Relaxed point defects in TlBa2F7 (P21/c)

Each is one defect in a periodic cell, named by the atoms that it adds and removes. Nearby atoms may have rearranged, and its site needn't be the most stable one. Unless it was free, the lattice is the bulk crystal's, which may come from another functional.

One interstitial Ag atom (AgBa16F56Tl8, net moment 1 μB), relaxed in r2SCAN with the lattice free:
81
Lattice="5.606 0.0265 8.8841 11.3982 0.0037 -0.0129 -17.0941 13.1628 0.0557" pbc="T T T"
F -13.061 11.29 0.36
F -7.277 11.261 0.351
Ba -9.911 10.265 0.545
Ba -4.233 10.268 0.531
F -0.027 7.969 0.75
F -5.729 7.962 0.777
F -2.753 7.955 0.87
F -8.442 7.965 0.96
F 4.951 0.926 1.12
F 10.664 0.963 1.151
Ba -4.302 5.698 1.464
Ba 1.464 5.745 1.631
F -2.969 3.282 1.691
F 5.68 3.475 1.684
F 2.729 3.312 1.769
F 0.012 3.502 1.829
Tl 1.256 1.629 1.91
Tl 6.932 1.618 1.862
F -9.776 12.6 1.968
F -4.099 12.607 2.013
F 4.126 6.054 2.539
Tl -1.313 8.27 2.546
Tl -6.958 8.214 2.641
F -1.831 6.09 2.672
F -5.75 10.088 2.739
F -0.059 10.113 2.734
F -8.461 9.901 2.802
F -2.78 9.932 2.772
Ba -7.193 12.333 2.933
Ba -12.9 12.354 2.951
F -4.887 7.548 3.376
F 0.598 7.556 3.373
F 8.396 1.32 3.561
F 2.706 1.363 3.618
F 5.694 1.353 3.722
F 11.389 1.351 3.755
F 7.164 4.489 3.86
Ba -1.553 3.544 3.97
Ba 4.243 3.675 3.982
F 1.593 4.768 4.174
Ag -3.198 6.377 4.711
F -1.837 8.348 4.738
F -7.298 8.474 4.786
Ba 1.444 9.489 4.982
Ba -4.325 9.643 5.02
F -11.496 11.754 5.202
F -5.817 11.84 5.204
F -8.508 11.778 5.35
F -2.801 11.83 5.338
F -0.898 5.632 5.577
F 4.777 5.585 5.652
Ba 7.092 0.811 5.984
Ba 12.791 0.849 6.01
F 8.441 3.076 6.146
F 5.591 2.947 6.245
F -0.035 3.095 6.203
F 2.656 3.26 6.162
Tl 1.187 4.972 6.305
F 1.556 7.138 6.384
Tl 6.859 4.864 6.507
F -4.188 7.474 6.609
F 3.965 0.528 6.993
F 9.675 0.541 6.955
Tl -1.331 11.545 7.061
Tl -7.072 11.554 7.084
F -0.118 9.639 7.157
F -5.844 9.71 7.21
F 2.865 9.838 7.217
F -2.811 9.9 7.227
Ba 4.205 7.409 7.362
Ba -1.577 7.425 7.484
F -10.734 12.196 7.801
F -5.059 12.209 7.805
F 2.629 5.221 8.037
F -0.072 5.228 8.144
F 8.449 5.248 8.302
Ba 4.108 2.899 8.412
Ba 9.804 2.906 8.396
F 5.552 5.206 8.38
F 7.23 1.878 8.636
F 12.919 1.859 8.589
